Relaxed surfaces of NaAs4O6Br (P6/mmm)

Miller indices refer to the conventional cell with roughly a = 5.3 Å, c = 8.6 Å. A slab's termination, or an adsorbate's site, needn't be the most stable one. Unless it was free, the lattice is the bulk crystal's, which may come from another functional.

A (0001) slab (16 As, 4 Br, 4 Na and 24 O atoms), relaxed in r2SCAN+rVV10 with the first 26 atoms held:
48
Lattice="5.2728 0 0 0 9.1327 0 0 0 32.2184" pbc="T T F"
Na 0 0 11.76
Na 2.636 4.566 11.76
O 2.636 0 13.272
O 1.318 2.283 13.272
O 3.955 2.283 13.272
O 0 4.566 13.272
O 1.318 6.85 13.272
O 3.955 6.85 13.272
As 2.636 1.522 14.271
As 0 3.044 14.271
As 0 6.088 14.271
As 2.636 7.611 14.271
Br 0 0 16.109
Br 2.636 4.566 16.109
As 2.636 1.522 17.947
As 0 3.044 17.947
As 0 6.088 17.947
As 2.636 7.611 17.947
O 2.636 0 18.946
O 1.318 2.283 18.946
O 3.955 2.283 18.946
O 0 4.566 18.946
O 1.318 6.85 18.946
O 3.955 6.85 18.946
Na 0 0 20.459
Na 2.636 4.566 20.459
Br 0 0 8.138
As 2.636 1.504 9.291
As 0 3.023 9.307
As 0 6.11 9.307
As 2.636 7.629 9.291
O 2.636 0 10.287
O 1.344 2.333 10.271
O 3.929 2.333 10.271
O 0 4.566 10.253
O 1.344 6.8 10.271
O 3.929 6.8 10.271
O 1.293 2.234 21.947
O 3.98 2.234 21.947
O 0 4.566 21.932
O 1.293 6.899 21.947
O 3.98 6.899 21.947
O 2.636 0 21.965
As 2.636 1.543 22.911
As 0 3.063 22.927
As 0 6.07 22.927
As 2.636 7.589 22.911
Br 2.636 4.566 24.08

A (11-21) slab (20 As, 5 Br, 5 Na and 30 O atoms), relaxed in r2SCAN+rVV10 with the first 24 atoms held:
60
Lattice="9.1327 0 0 4.5664 9.0899 0 0 0 26.9966" pbc="T T F"
O 9.133 9.008 11.195
As 3.044 0.874 11.484
As 6.088 0.874 11.484
O 6.85 5.73 11.579
O 11.416 5.73 11.579
Br 9.133 2.633 12.017
O 6.85 8.626 12.456
O 11.416 8.626 12.456
As 3.044 4.393 12.551
As 6.088 4.393 12.551
O 4.566 5.348 12.84
Na 9.133 6.796 13.279
O 4.566 8.244 13.718
As 1.522 0.109 14.007
As 7.611 0.109 14.007
O 6.85 4.966 14.102
O 11.416 4.966 14.102
Br 4.566 1.869 14.54
O 6.85 7.861 14.979
O 11.416 7.861 14.979
As 7.611 3.628 15.074
As 10.655 3.628 15.074
O 9.133 4.583 15.363
Na 4.566 6.031 15.802
O 6.39 8.514 7.493
O 11.876 8.514 7.493
As 6.061 6.772 7.711
As 12.204 6.772 7.711
As 1.589 0.876 8.545
As 7.544 0.876 8.545
O 4.566 6.85 8.715
O 7.197 6.538 9.049
O 11.068 6.538 9.049
O 9.133 0.485 9.256
Na 9.133 7.926 9.268
Br 4.566 3.507 9.578
O 2.475 0.187 9.896
O 6.657 0.187 9.896
As 7.575 5.082 10.082
As 10.69 5.082 10.082
O 9.133 5.873 10.503
Na 4.566 7.393 11.476
O 9.133 7.618 16.052
O 2.151 4.257 16.617
O 6.981 4.257 16.617
As 7.584 8.402 16.568
As 10.682 8.402 16.568
Br 9.133 1.111 16.744
O 6.948 6.893 17.317
O 11.318 6.893 17.317
O 4.566 3.981 17.386
Na 9.133 5.688 17.428
As 2.952 3.545 18.04
As 6.18 3.545 18.04
O 4.566 6.674 18.119
As 6.178 6.739 18.926
As 12.087 6.739 18.926
O 2.63 4.971 19.068
O 6.503 4.971 19.068
Br 9.133 8.255 19.285

A (11-20) slab (24 As, 6 Br, 6 Na and 36 O atoms), relaxed in r2SCAN+rVV10 with the first 28 atoms held:
72
Lattice="8.6992 0 0 0 9.1327 0 0 0 30.6383" pbc="T T F"
O 1.513 2.283 12.683
O 7.186 2.283 12.683
O 1.513 6.85 12.683
O 7.186 6.85 12.683
O 1.513 0 14.001
O 7.186 0 14.001
As 2.511 1.522 14.001
As 6.188 1.522 14.001
Na 0 4.566 14.001
Br 4.35 4.566 14.001
As 2.511 7.611 14.001
As 6.188 7.611 14.001
O 1.513 2.283 15.319
O 7.186 2.283 15.319
O 1.513 6.85 15.319
O 7.186 6.85 15.319
Na 0 0 16.637
Br 4.35 0 16.637
As 2.511 3.044 16.637
As 6.188 3.044 16.637
O 1.513 4.566 16.637
O 7.186 4.566 16.637
As 2.511 6.088 16.637
As 6.188 6.088 16.637
O 1.513 2.283 17.956
O 7.186 2.283 17.956
O 1.513 6.85 17.956
O 7.186 6.85 17.956
O 0 1.787 8.001
O 0 7.346 8.001
As 1.65 1.542 8.654
As 7.049 1.542 8.654
As 1.65 7.591 8.654
As 7.049 7.591 8.654
Br 4.35 4.566 9.162
O 1.397 0 9.558
O 7.302 0 9.558
Na 0 4.566 9.991
O 1.404 2.576 10.071
O 7.295 2.576 10.071
O 1.404 6.557 10.071
O 7.295 6.557 10.071
As 2.569 3.005 11.39
As 6.13 3.005 11.39
As 2.569 6.127 11.39
As 6.13 6.127 11.39
Br 4.349 0 11.463
O 1.702 4.566 11.617
O 6.997 4.566 11.617
Na 0 0 11.983
Na 0 4.566 18.655
O 1.702 0 19.021
O 6.997 0 19.021
As 2.569 1.561 19.249
As 6.13 1.561 19.249
Br 4.35 4.566 19.176
As 2.569 7.572 19.249
As 6.13 7.572 19.249
Na 0 0 20.648
O 1.404 1.99 20.568
O 7.295 1.99 20.568
O 1.404 7.142 20.568
O 7.295 7.142 20.568
O 1.397 4.566 21.081
O 7.302 4.566 21.081
Br 4.35 0 21.477
As 1.65 3.024 21.985
As 7.049 3.024 21.985
As 1.65 6.108 21.985
As 7.049 6.108 21.985
O 0 2.779 22.637
O 0 6.353 22.637

A (11-21) slab (28 As, 7 Br, 7 Na and 42 O atoms), relaxed in r2SCAN+rVV10 with the first 28 atoms held:
84
Lattice="9.1327 0 0 4.5664 9.0899 0 0 0 32.0427" pbc="T T F"
Na 9.133 6.796 13.279
O 4.566 8.244 13.718
As 1.522 0.109 14.007
As 7.611 0.109 14.007
O 6.85 4.966 14.102
O 11.416 4.966 14.102
Br 4.566 1.869 14.54
O 6.85 7.861 14.979
O 11.416 7.861 14.979
As 7.611 3.628 15.074
As 10.655 3.628 15.074
O 9.133 4.583 15.363
Na 4.566 6.031 15.802
O 9.133 7.479 16.241
As 7.611 8.435 16.53
As 10.655 8.435 16.53
O 2.283 4.201 16.625
O 6.85 4.201 16.625
Br 9.133 1.104 17.063
O 6.85 7.097 17.502
O 11.416 7.097 17.502
As 3.044 2.863 17.597
As 6.088 2.863 17.597
O 4.566 3.819 17.886
Na 9.133 5.267 18.325
O 4.566 6.714 18.764
As 6.088 7.67 19.053
As 12.177 7.67 19.053
O 6.332 8.415 7.545
O 11.933 8.415 7.545
As 6.076 6.658 7.729
As 12.189 6.658 7.729
As 1.544 0.742 8.63
As 7.589 0.742 8.63
O 4.566 6.657 8.72
O 7.216 6.444 9.066
O 11.049 6.444 9.066
O 9.133 0.263 9.433
Na 9.133 7.867 9.504
Br 4.566 3.241 9.648
O 2.595 0.113 9.902
O 6.538 0.113 9.902
As 7.583 4.967 10.084
As 10.683 4.967 10.084
O 9.133 5.768 10.582
As 3.006 0.877 11.507
As 6.127 0.877 11.507
O 6.726 5.588 11.505
O 11.54 5.588 11.505
Na 4.566 7.298 11.462
O 9.133 9.052 11.518
Br 9.133 2.707 11.949
O 6.76 8.644 12.412
O 11.505 8.644 12.412
As 3.065 4.306 12.636
As 6.068 4.306 12.636
O 4.566 5.267 12.899
O 2.337 3.374 19.14
O 6.796 3.374 19.14
Br 4.566 0.29 19.337
As 1.565 2.025 20.126
As 7.568 2.025 20.126
O 9.133 2.93 20.092
O 6.783 6.387 20.051
O 11.482 6.387 20.051
Na 4.566 4.786 20.384
O 9.133 6.289 21.037
As 7.586 7.041 21.601
As 10.679 7.041 21.601
O 2.012 2.808 21.672
O 7.121 2.808 21.672
Br 4.566 8.888 21.844
Na 9.133 4.181 22.147
O 4.566 2.565 22.235
O 7.114 5.508 22.435
O 11.152 5.508 22.435
As 2.995 2.142 23.022
As 6.138 2.142 23.022
O 4.566 5.346 22.962
As 3.015 5.345 23.897
As 6.117 5.345 23.897
O 2.765 3.578 24.059
O 6.367 3.578 24.059
Br 9.133 7.623 24.062

A (0001) slab (24 As, 6 Br, 6 Na and 36 O atoms), relaxed in r2SCAN+rVV10 with the first 26 atoms held:
72
Lattice="5.2728 0 0 0 9.1327 0 0 0 40.9175" pbc="T T F"
Br 0 0 16.109
Br 2.636 4.566 16.109
As 2.636 1.522 17.947
As 0 3.044 17.947
As 0 6.088 17.947
As 2.636 7.611 17.947
O 2.636 0 18.946
O 1.318 2.283 18.946
O 3.955 2.283 18.946
O 0 4.566 18.946
O 1.318 6.85 18.946
O 3.955 6.85 18.946
Na 0 0 20.459
Na 2.636 4.566 20.459
O 2.636 0 21.972
O 1.318 2.283 21.972
O 3.955 2.283 21.972
O 0 4.566 21.972
O 1.318 6.85 21.972
O 3.955 6.85 21.972
As 2.636 1.522 22.97
As 0 3.044 22.97
As 0 6.088 22.97
As 2.636 7.611 22.97
Br 0 0 24.808
Br 2.636 4.566 24.808
Br 0 0 8.114
As 2.636 1.516 9.279
As 0 3.035 9.327
As 0 6.098 9.327
As 2.636 7.617 9.279
O 2.636 0 10.255
O 1.332 2.301 10.277
O 3.941 2.301 10.277
O 0 4.566 10.29
O 1.332 6.832 10.277
O 3.941 6.832 10.277
Na 0 0 11.415
Na 2.636 4.566 12.092
O 2.636 0 13.262
O 1.33 2.313 13.294
O 3.942 2.313 13.294
O 0 4.566 13.323
O 1.33 6.819 13.294
O 3.942 6.819 13.294
As 2.636 1.511 14.251
As 0 3.033 14.28
As 0 6.1 14.28
As 2.636 7.622 14.251
As 2.636 1.533 26.638
As 2.636 7.599 26.638
As 0 3.056 26.667
As 0 6.077 26.667
O 2.636 0 27.594
O 1.306 2.253 27.624
O 3.967 2.253 27.624
O 1.306 6.88 27.624
O 3.967 6.88 27.624
O 0 4.566 27.655
Na 0 0 28.825
Na 2.636 4.566 29.503
O 2.636 0 30.628
O 1.304 2.265 30.641
O 3.968 2.265 30.641
O 1.304 6.867 30.641
O 3.968 6.867 30.641
O 0 4.566 30.663
As 2.636 1.532 31.59
As 0 3.05 31.639
As 0 6.082 31.639
As 2.636 7.601 31.59
Br 2.636 4.566 32.803
